Relaxed structures from a DFT study of these cases:
- bis(ethylcyclopentadienyl)ruthenium adsorbed on a full inhibitor layer of butyl(dimethylamino)dimethylsilane (bound by SiMe2(nBu)(NMe2) + H* → SiC6H15* + C2H7N; 2.1 per nm²) on amorphous SiO2 with 4.1 OH per nm²
- the reaction O-H* + Ru(EtCp)2 → O-Ru(EtCp)* + EtCpH (Ru(EtCp)2 = bis(ethylcyclopentadienyl)ruthenium) at a full inhibitor layer of butyl(dimethylamino)dimethylsilane (bound by SiMe2(nBu)(NMe2) + H* → SiC6H15* + C2H7N; 2.1 per nm²) on amorphous SiO2 with 4.1 OH per nm²
- the reaction O-[C6H15Si]* + Ru(EtCp)2 → O-Ru(EtCp)* + [C6H15Si]EtCp (Ru(EtCp)2 = bis(ethylcyclopentadienyl)ruthenium) at a full inhibitor layer of butyl(dimethylamino)dimethylsilane (bound by SiMe2(nBu)(NMe2) + H* → SiC6H15* + C2H7N; 2.1 per nm²) on amorphous SiO2 with 4.1 OH per nm²
- bis(ethylcyclopentadienyl)ruthenium adsorbed on a full inhibitor layer of butyl(dimethylamino)dimethylsilane (bound by SiMe2(nBu)(NMe2) + H* → SiC6H15* + C2H7N; 2.1 per nm²), less one molecule per cell, on amorphous SiO2 with 4.1 OH per nm²
- the reaction O-H* + Ru(EtCp)2 → O-Ru(EtCp)* + EtCpH (Ru(EtCp)2 = bis(ethylcyclopentadienyl)ruthenium) at a full inhibitor layer of butyl(dimethylamino)dimethylsilane (bound by SiMe2(nBu)(NMe2) + H* → SiC6H15* + C2H7N; 2.1 per nm²), less one molecule per cell, on amorphous SiO2 with 4.1 OH per nm²
- the reaction O-[C6H15Si]* + Ru(EtCp)2 → O-Ru(EtCp)* + [C6H15Si]EtCp (Ru(EtCp)2 = bis(ethylcyclopentadienyl)ruthenium) at a full inhibitor layer of butyl(dimethylamino)dimethylsilane (bound by SiMe2(nBu)(NMe2) + H* → SiC6H15* + C2H7N; 2.1 per nm²), less one molecule per cell, on amorphous SiO2 with 4.1 OH per nm²

They can include metastable forms and reference structures, such as a clean host or a free molecule. Learned potentials proposed many of the starting structures, and made any amorphous part.

A slab (C32H72O60RuSi32), relaxed in r2SCAN+rVV10 with the first 34 atoms held:
197
Lattice="12.0481 0 0 -0.1842 12.0409 0 0 0 32.5" pbc="T T F"
H 6.495 8.504 6
H 1.397 2.37 6.221
H 5.891 4.253 6.189
H 11.44 11.547 6.236
O 0.269 11.591 6.618
O 0.771 2.226 6.933
O 8.161 3.645 7.092
H 10.633 4.226 7.212
Si 6.606 3.958 7.436
Si 6.571 8.685 7.449
Si 0.771 0.764 7.654
O 7.192 10.182 7.744
H 2.94 4.14 7.884
Si 9.444 3.98 8.027
O 5.941 2.668 8.148
O 7.549 7.546 8.092
O 5.076 8.57 8.086
O 2.237 0.405 8.21
O 6.488 5.182 8.481
O 9.145 0.083 8.704
O 11.695 0.874 8.784
O 9.067 5.368 8.81
O 3.884 10.753 8.875
O 9.703 2.679 8.951
Si 7.654 6.183 8.968
Si 7.948 10.878 9.001
Si 3.326 0.06 9.347
Si 10.2 1.178 9.301
Si 4.285 9.267 9.312
O 8.806 9.659 9.647
O 2.968 8.441 9.835
O 6.863 11.426 10.101
O 5.329 9.28 10.562
O 2.308 11.819 10.685
Si 3.024 4.3 9.332
O 3.031 5.893 9.48
O 4.477 1.16 9.661
Si 5.371 2.51 9.668
O 4.388 3.738 9.996
O 1.802 3.607 10.142
O 7.317 6.451 10.526
Si 2.848 7.028 10.584
O 6.56 2.618 10.787
O 10.336 1.071 10.901
Si 9.182 9.47 11.218
O 1.397 6.812 11.274
O 11.726 3.248 11.528
O 10.66 10.019 11.471
O 4.12 7.047 11.604
Si 1.293 3.323 11.655
O 9.003 7.961 11.746
Si 7.088 11.487 11.706
Si 10.493 2.301 11.94
O 9.072 3.142 11.871
Si 4.961 8.413 11.924
O 7.981 0.843 12.03
Si 7.604 2.404 12.011
Si 7.655 7.082 11.971
Si 1.996 0.305 12.128
O 8.137 10.334 12.109
O 1.969 1.939 12.198
O 0.296 11.855 12.303
O 6.403 7.98 12.509
O 1.647 4.597 12.623
Si 1.126 6.142 12.732
O 5.837 11.377 12.722
Si 11.426 10.621 12.758
O 3.988 9.292 12.863
O 7.931 5.964 13.084
O 0.315 9.399 13.245
O 11.649 6.194 13.291
O 2.711 11.628 13.27
O 10.81 1.788 13.426
O 7.071 2.743 13.496
H 3.716 3.48 13.551
H 9.317 3.875 13.602
O 1.901 7.175 13.739
O 10.36 11.223 13.839
Si 3.35 10.301 13.963
H 7.867 10.195 14.243
Si 1.13 8.505 14.323
Si 5.937 11.307 14.379
Si 10.325 0.68 14.506
H 5.016 4.125 14.547
O 9.282 4.223 14.503
C 4.14 3.472 14.556
Si 8.548 5.666 14.556
O 8.775 1.035 14.791
H 4.482 2.456 14.761
O 7.097 10.272 14.817
Si 7.395 1.895 14.879
H 1.281 3.062 14.865
Si 11.272 6.537 14.867
O 9.672 6.786 14.937
H 5.547 8.038 14.899
O 2.276 9.494 14.883
O 4.53 10.765 14.946
O 6.267 0.74 14.992
H 4.576 6.56 15.05
O -0.007 7.921 15.322
H 2.772 4.923 15.366
C 3.126 3.911 15.598
C 5.118 7.327 15.608
H 2.296 1.937 15.748
C 1.933 2.973 15.74
O 7.412 5.608 15.695
O 11.785 5.35 15.791
O 11.186 0.742 15.855
H 7.36 3.766 16.099
O 7.262 2.806 16.191
H 4.397 7.877 16.219
H 9.637 10.004 16.38
H 8.092 8.462 16.49
H 3.621 3.977 16.573
H 0.393 10.144 16.635
Si 6.476 6.62 16.658
H 8.517 11.318 16.722
H 4.854 1.22 16.994
H 0.26 2.542 17.012
C 1.114 3.223 17.012
H 2.472 6.299 17.076
C 9.403 10.801 17.092
H 1.248 11.548 17.244
Si 0.393 4.923 17.254
C 7.567 7.968 17.306
Si 10.889 11.902 17.279
C 0.395 10.886 17.44
H 5.061 4.899 17.668
C 1.627 6.23 17.764
H 1.149 7.212 17.812
H 6.964 8.734 17.799
H 1.716 2.96 17.892
C 4.386 1.105 17.96
H 8.309 7.598 18.019
H 9.13 10.323 18.031
H 3.696 10.967 18.02
H 10.223 4.263 18.118
C 5.802 5.603 18.063
H 11.344 8.522 18.31
H 8.053 0.695 18.442
H 10.206 1.837 18.507
C 11.042 4.886 18.486
H 6.598 4.991 18.504
C 3.69 11.93 18.51
C 10.917 1.034 18.715
H 10.65 5.893 18.66
H 4.416 7.156 18.686
H 4.488 3.168 18.823
H 2.025 6.007 18.757
H 1.566 9.643 18.763
C 0.604 10.172 18.783
C 4.189 2.137 18.93
H 11.878 1.487 18.964
C 5.16 6.488 19.14
C 11.56 9.176 19.165
H 7.966 3.203 19.314
C 7.617 0.501 19.409
H 10.629 9.712 19.375
H 7.014 10.338 19.367
H 11.36 4.483 19.451
H 10.553 0.496 19.595
H 5.921 7.143 19.581
H 0.692 10.916 19.582
C 3.363 0.175 19.815
Ru 5.486 0.624 19.776
H 3.724 5.043 19.816
C 6.973 11.278 19.896
C 3.557 1.57 20.086
H 0.776 7.742 20.19
H 1.738 3.662 20.281
C 4.482 5.701 20.255
C 7.377 1.493 20.414
C 7.786 2.93 20.359
C -0.114 8.344 20.384
H 2.735 11.504 20.495
H 6.961 3.558 20.707
H 5.217 5.037 20.725
H 11.13 7.665 20.673
H 3.106 7.266 20.846
H 0.969 2.2 20.898
H 9.881 2.625 20.862
C 1.726 2.956 21.115
H 9.306 4.271 21.149
C 9.03 3.216 21.204
H 0.102 8.987 21.241
C 6.439 11.482 21.206
C 3.104 2.314 21.302
C 3.84 6.597 21.303
C 6.76 0.828 21.525
H 3.837 3.088 21.546
H 4.588 7.222 21.796
H 6.013 10.722 21.843
H 1.417 3.498 22.011
H 3.328 6.017 22.073
H 3.079 1.628 22.154
H 8.848 2.965 22.251
H 6.456 1.3 22.448

A slab (C32H72O60RuSi32), relaxed in r2SCAN+rVV10 with the first 34 atoms held:
197
Lattice="12.0481 0 0 -0.1842 12.0409 0 0 0 32.5" pbc="T T F"
H 6.495 8.504 6
H 1.397 2.37 6.221
H 5.891 4.253 6.189
H 11.44 11.547 6.236
O 0.269 11.591 6.618
O 0.771 2.226 6.933
O 8.161 3.645 7.092
H 10.633 4.226 7.212
Si 6.606 3.958 7.436
Si 6.571 8.685 7.449
Si 0.771 0.764 7.654
O 7.192 10.182 7.744
H 2.94 4.14 7.884
Si 9.444 3.98 8.027
O 5.941 2.668 8.148
O 7.549 7.546 8.092
O 5.076 8.57 8.086
O 2.237 0.405 8.21
O 6.488 5.182 8.481
O 9.145 0.083 8.704
O 11.695 0.874 8.784
O 9.067 5.368 8.81
O 3.884 10.753 8.875
O 9.703 2.679 8.951
Si 7.654 6.183 8.968
Si 7.948 10.878 9.001
Si 3.326 0.06 9.347
Si 10.2 1.178 9.301
Si 4.285 9.267 9.312
O 8.806 9.659 9.647
O 2.968 8.441 9.835
O 6.863 11.426 10.101
O 5.329 9.28 10.562
O 2.308 11.819 10.685
Si 3.013 4.297 9.33
O 3.019 5.892 9.473
O 4.471 1.162 9.659
Si 5.362 2.513 9.664
O 4.378 3.741 9.991
O 1.795 3.605 10.147
O 7.309 6.457 10.521
Si 2.848 7.026 10.578
O 6.536 2.616 10.785
O 10.354 1.092 10.903
Si 9.174 9.472 11.222
O 1.398 6.808 11.275
O 11.719 3.279 11.547
O 10.654 10.013 11.491
O 4.12 7.04 11.598
Si 1.283 3.32 11.659
Si 7.091 11.508 11.705
O 9.046 3.17 11.759
O 8.996 7.963 11.752
Si 10.453 2.354 11.929
Si 4.971 8.402 11.918
O 7.976 0.865 12.033
Si 7.612 2.437 11.986
Si 7.658 7.066 11.969
Si 1.996 0.297 12.129
O 8.133 10.345 12.11
O 1.95 1.93 12.202
O 0.31 11.823 12.338
O 6.404 7.959 12.52
O 1.661 4.589 12.633
Si 1.143 6.134 12.733
O 5.839 11.392 12.725
Si 11.407 10.615 12.785
O 4.002 9.282 12.861
O 7.947 5.923 13.055
O 11.674 6.176 13.319
O 0.249 9.373 13.318
O 2.731 11.629 13.267
O 10.761 1.815 13.415
O 7.081 2.784 13.472
O 1.917 7.174 13.73
H 3.709 3.908 13.818
H 4.476 2.321 13.869
O 10.344 11.24 13.855
Si 3.373 10.299 13.952
H 7.881 10.259 14.223
Si 1.14 8.486 14.338
Si 5.945 11.354 14.383
Si 10.282 0.705 14.489
C 4.093 3.134 14.485
O 9.31 4.219 14.504
Si 8.561 5.661 14.526
O 8.734 1.029 14.794
Si 7.381 1.93 14.847
H 5.199 7.735 14.795
O 7.147 10.375 14.838
H 2.23 2.125 14.884
Si 11.257 6.54 14.871
O 9.662 6.821 14.89
O 2.292 9.486 14.863
O 4.551 10.758 14.943
O 6.223 0.801 14.977
H 4.938 3.56 15.033
H 10.104 4.143 15.048
H 4.403 6.179 15.079
C 3.015 2.653 15.44
H 2.052 4.549 15.449
O 0.057 7.849 15.379
O 7.392 5.62 15.636
C 4.887 7.029 15.566
O 11.132 0.824 15.843
O 11.592 5.276 15.807
H 7.354 3.836 16.011
H 3.432 1.925 16.147
O 7.293 2.876 16.143
C 2.371 3.808 16.195
H 4.141 7.534 16.187
H 1.239 11.206 16.177
H 10.286 9.754 16.284
H 7.526 8.688 16.374
H 0.606 2.607 16.536
Si 6.349 6.529 16.594
H 3.121 4.315 16.813
H 8.999 10.746 16.985
C 1.173 3.387 17.058
C 10.041 10.432 17.104
C 7.286 8.011 17.195
H 3.202 9.88 17.199
C 0.93 11.427 17.203
Si 11.175 11.906 17.195
Si 0.016 4.811 17.346
H 1.698 0.272 17.487
H 1.737 6.548 17.519
H 6.174 1.614 17.689
H 9.916 3.616 17.718
H 5.501 4.465 17.676
H 8.218 7.736 17.693
H 0.812 9.337 17.737
H 5.286 11.054 17.757
H 6.683 8.582 17.907
H 1.511 2.942 18.001
C 5.831 5.451 18.03
H 10.098 9.86 18.035
C 0.892 6.24 18.139
C 1.296 10.246 18.111
C 10.487 4.392 18.237
C 2.804 10.035 18.206
H 9.862 5.287 18.298
H 0.243 7.109 18.266
C 6.488 0.89 18.423
H 4.94 5.928 18.465
C 5.934 11.554 18.462
H 3.259 10.959 18.572
C 10.946 0.861 18.709
H 9.896 1.165 18.709
H 7.74 4.708 18.706
H 2.929 7.919 18.698
H 11.568 1.753 18.792
C 6.906 5.294 19.109
H 1.283 5.964 19.123
C 3.227 8.884 19.108
H 0.896 10.407 19.123
H 4.311 8.872 19.246
H 10.664 4.045 19.258
H 7.32 6.277 19.364
H 2.592 0.78 19.548
C 7.359 1.141 19.527
H 11.113 0.256 19.605
C 6.566 10.963 19.598
H 7.81 2.093 19.767
H 6.489 9.93 19.908
H 2.773 8.965 20.101
H 6.077 3.615 20.163
Ru 5.422 0.511 20.29
H 3.892 3.008 20.317
C 7.346 11.963 20.263
C 3.264 0.862 20.39
C 6.418 4.629 20.39
C 3.95 2.043 20.798
H 5.547 5.177 20.768
H 8.382 4.042 21.102
H 9.162 11.241 21.08
H 3.08 10.835 21.24
C 3.431 11.854 21.293
C 8.246 11.732 21.436
C 7.502 4.585 21.458
H 9.386 1.634 21.552
H 7.828 5.592 21.729
C 4.726 1.72 21.955
H 7.77 11.019 22.117
C 8.804 0.962 22.186
C 4.523 0.337 22.271
H 5.567 9.909 22.334
H 7.159 4.09 22.369
H 7.909 1.498 22.506
H 5.36 2.402 22.505
H 9.406 0.735 23.067
H 4.014 9.695 23.137
C 5.005 10.14 23.241
C 4.914 11.647 23.444
H 6.089 0.016 23.663
H 5.496 9.658 24.087
H 4.297 11.856 24.328

A slab (C32H72O60RuSi32), relaxed in r2SCAN+rVV10 with the first 34 atoms held:
197
Lattice="12.0481 0 0 -0.1842 12.0409 0 0 0 32.5" pbc="T T F"
H 6.495 8.504 6
H 1.397 2.37 6.221
H 5.891 4.253 6.189
H 11.44 11.547 6.236
O 0.269 11.591 6.618
O 0.771 2.226 6.933
O 8.161 3.645 7.092
H 10.633 4.226 7.212
Si 6.606 3.958 7.436
Si 6.571 8.685 7.449
Si 0.771 0.764 7.654
O 7.192 10.182 7.744
H 2.94 4.14 7.884
Si 9.444 3.98 8.027
O 5.941 2.668 8.148
O 7.549 7.546 8.092
O 5.076 8.57 8.086
O 2.237 0.405 8.21
O 6.488 5.182 8.481
O 9.145 0.083 8.704
O 11.695 0.874 8.784
O 9.067 5.368 8.81
O 3.884 10.753 8.875
O 9.703 2.679 8.951
Si 7.654 6.183 8.968
Si 7.948 10.878 9.001
Si 3.326 0.06 9.347
Si 10.2 1.178 9.301
Si 4.285 9.267 9.312
O 8.806 9.659 9.647
O 2.968 8.441 9.835
O 6.863 11.426 10.101
O 5.329 9.28 10.562
O 2.308 11.819 10.685
Si 3.003 4.292 9.329
O 2.982 5.885 9.488
O 4.469 1.164 9.659
Si 5.358 2.517 9.663
O 4.374 3.747 9.988
O 1.789 3.571 10.127
O 7.319 6.451 10.525
Si 2.839 7.03 10.584
O 6.53 2.625 10.786
O 10.348 1.097 10.903
Si 9.179 9.475 11.22
O 1.392 6.843 11.297
O 11.719 3.285 11.547
O 10.662 10.011 11.483
Si 1.285 3.318 11.647
O 4.122 7.037 11.591
Si 7.09 11.503 11.705
O 9.039 3.17 11.762
O 8.999 7.967 11.753
Si 10.451 2.361 11.925
Si 4.972 8.397 11.919
O 7.959 0.868 12.039
Si 7.602 2.442 11.99
Si 7.669 7.06 11.974
Si 1.997 0.299 12.129
O 8.146 10.353 12.108
O 1.952 1.933 12.208
O 0.31 11.826 12.333
O 6.405 7.942 12.52
O 1.69 4.601 12.588
Si 1.159 6.137 12.742
O 5.837 11.361 12.717
Si 11.416 10.61 12.777
O 3.996 9.267 12.869
O 7.992 5.922 13.058
O 0.268 9.37 13.3
O 2.731 11.625 13.262
O 10.764 1.812 13.404
O 11.699 6.147 13.353
O 7.069 2.792 13.478
H 4.008 3.649 13.664
O 1.926 7.176 13.752
O 10.35 11.231 13.849
Si 3.365 10.295 13.954
Si 1.143 8.495 14.344
H 7.895 10.259 14.263
Si 5.94 11.328 14.373
Si 10.287 0.7 14.471
O 9.339 4.189 14.509
Si 8.594 5.636 14.531
H 4.243 2.266 14.738
C 3.977 3.324 14.706
O 8.736 1.017 14.779
Si 7.378 1.914 14.836
H 1.853 2.971 14.805
O 7.124 10.331 14.837
O 6.225 0.782 14.946
Si 11.3 6.522 14.907
O 9.701 6.772 14.934
H 5.392 7.872 14.948
O 2.28 9.505 14.883
O 4.544 10.753 14.94
H 10.099 4.086 15.096
H 4.757 3.872 15.245
H 2.323 4.607 15.203
C 2.614 3.557 15.333
H 4.441 6.41 15.253
O 0.047 7.877 15.38
O 7.411 5.603 15.624
C 5.032 7.196 15.728
O 11.144 0.828 15.822
O 11.708 5.297 15.874
H 7.329 3.792 16.03
O 7.287 2.83 16.154
H 4.375 7.779 16.38
H 7.741 8.657 16.492
H 9.915 9.914 16.464
Si 6.491 6.543 16.671
H 0.798 10.788 16.724
C 2.564 3.204 16.813
H 2.446 6.343 16.791
H 8.62 11.062 16.832
H 0.477 2.648 16.883
H 2.931 2.179 16.953
C 9.599 10.699 17.157
Si 11.039 0.023 17.283
C 7.542 7.939 17.289
C 1.154 3.34 17.397
H 3.263 3.848 17.362
Si 0.406 5.051 17.359
H 4.23 11.188 17.508
H 6.005 1.326 17.577
C 1.723 6.338 17.609
C 0.488 11.335 17.625
H 5.539 4.497 17.673
H 1.292 7.336 17.684
H 8.5 7.588 17.679
H 1.42 0.087 17.754
C 6.04 5.39 18.068
H 7.03 8.487 18.086
H 9.452 10.232 18.135
H 9.546 1.725 18.219
H 2.192 9.233 18.155
C 5.004 11.385 18.233
C 6.033 0.495 18.263
H 7.99 4.474 18.251
H 1.157 3.038 18.452
H 10.325 4.476 18.49
H 2.272 6.139 18.535
C 10.469 1.248 18.566
C 11.113 5.219 18.638
H 10.647 6.208 18.591
H 5.304 5.893 18.71
H 11.812 9.588 18.674
H 11.2 2.028 18.775
C 0.507 10.382 18.825
C 7.259 4.972 18.9
C 1.869 9.745 19.07
H 2.605 10.534 19.248
H 7.764 5.863 19.294
C 5.373 10.543 19.328
C 6.924 0.354 19.371
H 10.242 0.738 19.506
H 2.155 1.268 19.462
H 11.505 5.083 19.649
H 4.92 9.593 19.579
H 7.682 1.064 19.662
H 6.432 3.142 19.659
H 0.195 10.915 19.734
H 3.999 3.19 19.905
C 6.456 11.159 20.037
Ru 4.875 0.418 20.112
C 6.921 4.038 20.053
H 1.136 7.969 20.085
H 8.889 3.144 20.24
C 1.861 8.773 20.24
C 2.879 1.284 20.264
H 2.84 8.312 20.394
C 3.852 2.301 20.5
H 6.185 4.527 20.703
H 7.913 9.814 20.793
C 8.145 3.642 20.868
H 1.588 9.277 21.171
C 7.216 10.569 21.183
C 3.029 0.289 21.276
H 8.627 4.517 21.311
H 8.976 0.009 21.4
H 2.251 11.435 21.371
C 4.603 1.925 21.657
H 7.886 2.955 21.677
H 6.523 10.027 21.833
C 7.996 11.597 21.994
C 4.096 0.677 22.147
H 5.414 2.488 22.097
H 7.522 0.361 22.326
H 4.307 10.024 22.51
H 8.456 11.14 22.87
C 3.954 10.53 23.411
C 4.345 12.003 23.389
H 5.612 0.064 23.502
H 2.87 10.409 23.453
H 4.088 0.466 24.258
H 4.376 10.026 24.281

A slab (C18H54O60Si32), relaxed in r2SCAN+rVV10 with the first 34 atoms held:
164
Lattice="12.0481 0 0 -0.1842 12.0409 0 0 0 30" pbc="T T F"
H 6.495 8.504 6
H 1.397 2.37 6.221
H 5.891 4.253 6.189
H 11.44 11.547 6.235
O 0.269 11.591 6.618
O 0.771 2.226 6.933
O 8.161 3.645 7.092
H 10.633 4.226 7.212
Si 6.606 3.958 7.436
Si 6.571 8.685 7.449
Si 0.771 0.764 7.654
O 7.192 10.182 7.744
H 2.94 4.14 7.884
Si 9.444 3.98 8.027
O 5.941 2.668 8.148
O 7.549 7.546 8.092
O 5.076 8.57 8.086
O 2.237 0.405 8.21
O 6.488 5.182 8.481
O 9.145 0.083 8.704
O 11.695 0.874 8.784
O 9.067 5.368 8.81
O 3.884 10.753 8.875
O 9.703 2.679 8.951
Si 7.654 6.183 8.968
Si 7.948 10.878 9.001
Si 3.326 0.06 9.346
Si 10.2 1.178 9.301
Si 4.285 9.267 9.312
O 8.806 9.659 9.647
O 2.968 8.441 9.835
O 6.863 11.426 10.101
O 5.329 9.28 10.562
O 2.308 11.819 10.685
Si 3.002 4.29 9.329
O 2.98 5.882 9.49
O 4.469 1.164 9.658
Si 5.359 2.517 9.664
O 4.373 3.746 9.989
O 1.788 3.563 10.121
O 7.317 6.452 10.524
Si 2.838 7.031 10.584
O 6.526 2.624 10.793
O 10.347 1.096 10.902
Si 9.182 9.473 11.219
O 1.387 6.846 11.291
O 11.716 3.283 11.545
O 10.665 10.011 11.477
Si 1.282 3.315 11.642
O 4.121 7.037 11.592
Si 7.092 11.5 11.706
O 9.033 3.17 11.762
O 9.003 7.965 11.751
Si 10.445 2.362 11.923
Si 4.973 8.396 11.919
O 7.96 0.865 12.038
Si 7.598 2.438 11.997
Si 7.671 7.061 11.971
Si 2.001 0.299 12.13
O 8.148 10.35 12.108
O 1.952 1.934 12.209
O 0.313 11.826 12.336
O 6.407 7.944 12.518
O 1.687 4.603 12.576
Si 1.156 6.137 12.735
O 5.847 11.354 12.728
Si 11.417 10.61 12.773
O 3.997 9.268 12.866
O 7.992 5.921 13.054
O 11.698 6.144 13.349
O 0.266 9.368 13.298
O 2.738 11.626 13.262
O 10.754 1.814 13.402
O 7.07 2.779 13.489
H 4.023 3.802 13.657
O 1.927 7.174 13.744
O 10.348 11.23 13.841
Si 3.371 10.295 13.955
Si 1.145 8.493 14.337
H 7.895 10.245 14.278
Si 5.945 11.323 14.384
Si 10.285 0.697 14.468
O 9.34 4.193 14.508
Si 8.592 5.638 14.528
H 4.245 2.388 14.693
C 3.996 3.451 14.691
O 8.735 1.002 14.788
H 1.869 3.125 14.786
Si 7.378 1.904 14.851
Si 11.296 6.525 14.901
O 9.698 6.779 14.927
O 2.281 9.503 14.876
O 7.132 10.333 14.861
O 4.548 10.744 14.946
O 6.222 0.775 14.963
H 5.438 7.966 14.969
H 10.101 4.09 15.093
H 4.788 3.971 15.236
H 2.359 4.745 15.227
H 4.471 6.493 15.159
C 2.636 3.688 15.329
O 0.054 7.872 15.374
O 7.407 5.604 15.617
C 5.051 7.248 15.695
O 11.158 0.832 15.806
O 11.696 5.303 15.873
H 7.348 3.777 16.048
O 7.301 2.817 16.17
H 10.501 9.747 16.307
H 4.374 7.794 16.359
H 1.205 11.21 16.479
H 7.87 8.543 16.584
Si 6.462 6.523 16.658
H 0.508 2.673 16.821
C 2.58 3.294 16.798
H 9.057 10.66 16.764
H 2.978 2.278 16.908
H 2.33 6.462 16.988
C 10.088 10.433 17.05
Si 11.088 11.995 17.22
C 1.16 3.362 17.372
H 3.247 3.942 17.378
Si 0.334 5.036 17.381
C 7.535 7.861 17.367
C 0.854 11.625 17.433
H 5.433 4.46 17.463
H 1.583 0.527 17.559
H 2.932 9.784 17.619
C 1.562 6.383 17.762
H 1.084 7.36 17.859
H 8.418 7.449 17.861
C 5.901 5.316 17.964
H 10.045 9.9 18.004
H 6.986 8.455 18.102
H 9.511 1.255 18.329
H 7.871 4.467 18.26
H 1.16 3.007 18.411
H 10.247 4.26 18.36
H 0.625 9.743 18.482
C 10.541 0.99 18.584
C 10.965 5.052 18.589
H 5.109 5.78 18.567
H 10.43 6.004 18.56
C 2.7 10.29 18.563
C 1.22 10.662 18.564
H 3.299 11.208 18.566
H 11.096 1.915 18.749
H 2.069 6.159 18.705
C 7.029 4.813 18.871
H 6.245 2.844 19.17
H 10.517 0.44 19.528
H 7.417 5.642 19.475
H 0.959 11.105 19.533
H 11.308 4.895 19.615
H 4.14 9.117 19.694
C 3.091 9.412 19.743
C 6.608 3.672 19.788
H 2.49 8.5 19.769
H 8.59 2.844 20.08
H 5.761 3.996 20.403
C 7.747 3.196 20.68
H 2.937 9.935 20.69
H 7.438 2.376 21.331
H 8.112 4.007 21.315

A slab (C18H54O60Si32), relaxed in r2SCAN+rVV10 with the first 34 atoms held:
164
Lattice="12.0481 0 0 -0.1842 12.0409 0 0 0 30" pbc="T T F"
H 6.495 8.504 6
H 1.397 2.37 6.221
H 5.891 4.253 6.189
H 11.44 11.547 6.235
O 0.269 11.591 6.618
O 0.771 2.226 6.933
O 8.161 3.645 7.092
H 10.633 4.226 7.212
Si 6.606 3.958 7.436
Si 6.571 8.685 7.449
Si 0.771 0.764 7.654
O 7.192 10.182 7.744
H 2.94 4.14 7.884
Si 9.444 3.98 8.027
O 5.941 2.668 8.148
O 7.549 7.546 8.092
O 5.076 8.57 8.086
O 2.237 0.405 8.21
O 6.488 5.182 8.481
O 9.145 0.083 8.704
O 11.695 0.874 8.784
O 9.067 5.368 8.81
O 3.884 10.753 8.875
O 9.703 2.679 8.951
Si 7.654 6.183 8.968
Si 7.948 10.878 9.001
Si 3.326 0.06 9.346
Si 10.2 1.178 9.301
Si 4.285 9.267 9.312
O 8.806 9.659 9.647
O 2.968 8.441 9.835
O 6.863 11.426 10.101
O 5.329 9.28 10.562
O 2.308 11.819 10.685
Si 3.012 4.3 9.33
O 3.01 5.894 9.479
O 4.47 1.163 9.659
Si 5.362 2.514 9.666
O 4.378 3.745 9.988
O 1.794 3.606 10.145
O 7.305 6.46 10.518
Si 2.845 7.029 10.584
O 6.526 2.617 10.8
O 10.352 1.094 10.901
Si 9.18 9.47 11.219
O 1.398 6.817 11.29
O 11.717 3.285 11.537
O 10.663 10.008 11.48
O 4.121 7.042 11.599
O 9.04 3.174 11.747
Si 1.281 3.325 11.656
O 8.997 7.96 11.748
Si 7.098 11.501 11.706
Si 10.449 2.363 11.918
Si 4.97 8.405 11.921
O 7.974 0.863 12.034
Si 7.612 2.436 11.994
Si 7.657 7.066 11.966
Si 1.998 0.304 12.127
O 8.149 10.348 12.108
O 1.952 1.937 12.2
O 0.308 11.836 12.324
O 6.405 7.959 12.519
O 1.659 4.593 12.632
Si 1.146 6.139 12.746
O 5.854 11.366 12.731
Si 11.421 10.615 12.768
O 3.993 9.283 12.861
O 7.949 5.913 13.042
O 11.679 6.175 13.339
O 0.284 9.38 13.282
O 2.729 11.635 13.266
O 10.754 1.821 13.401
O 7.113 2.773 13.495
O 1.922 7.178 13.747
H 3.749 3.957 13.762
O 10.362 11.233 13.847
H 4.508 2.367 13.862
Si 3.37 10.305 13.953
Si 1.147 8.503 14.333
H 7.915 10.258 14.314
Si 5.955 11.328 14.388
Si 10.311 0.702 14.475
C 4.128 3.2 14.452
O 9.332 4.236 14.509
Si 8.563 5.668 14.516
O 8.763 0.995 14.813
Si 7.408 1.901 14.86
H 2.266 2.201 14.885
Si 11.242 6.576 14.876
O 9.647 6.849 14.865
O 2.286 9.507 14.877
O 7.129 10.323 14.868
O 4.55 10.757 14.94
O 6.248 0.775 14.973
H 4.975 3.639 14.986
H 5.425 7.984 14.96
H 10.1 4.163 15.091
H 4.465 6.5 15.111
C 3.048 2.751 15.421
H 2.045 4.626 15.367
O 0.038 7.896 15.359
O 7.393 5.627 15.621
C 5.026 7.255 15.668
O 11.208 0.847 15.796
O 11.565 5.354 15.87
H 7.371 3.783 16.044
C 2.402 3.93 16.137
H 3.469 2.051 16.152
O 7.325 2.823 16.173
H 10.664 9.745 16.248
H 1.481 11.554 16.22
H 4.327 7.788 16.321
H 0.637 2.763 16.58
H 3.161 4.481 16.704
Si 6.416 6.522 16.653
H 7.795 8.566 16.658
H 9.276 10.614 16.912
C 1.245 3.538 17.064
C 10.339 10.397 17.06
C 1.11 11.706 17.24
Si 11.313 11.982 17.166
H 3.527 10.389 17.264
H 5.347 4.453 17.383
Si 0.13 4.988 17.384
H 1.895 6.72 17.352
C 7.472 7.848 17.414
H 1.76 0.598 17.58
H 1.196 9.6 17.711
C 5.812 5.291 17.919
H 8.362 7.432 17.892
H 1.622 3.098 17.994
H 10.093 3.816 18.007
C 1.08 6.451 18.03
H 10.426 9.831 17.992
C 1.569 10.545 18.126
H 7.76 4.41 18.246
H 0.446 7.331 18.152
H 6.911 8.402 18.172
C 3.086 10.465 18.262
C 10.702 4.609 18.448
H 9.84 1.182 18.505
H 5.008 5.751 18.509
C 10.894 0.92 18.628
H 10.069 5.494 18.555
H 3.222 8.345 18.696
H 3.454 11.407 18.685
H 11.46 1.844 18.759
C 6.908 4.754 18.842
H 1.52 6.217 19.003
H 6.062 2.804 19.08
C 3.547 9.297 19.122
H 1.125 10.63 19.127
H 4.635 9.27 19.212
H 10.987 4.285 19.452
H 7.291 5.565 19.474
H 10.983 0.34 19.551
C 6.453 3.598 19.724
H 8.397 2.679 19.974
H 3.132 9.36 20.132
H 5.62 3.93 20.354
C 7.578 3.053 20.592
H 7.239 2.232 21.227
H 7.985 3.831 21.242
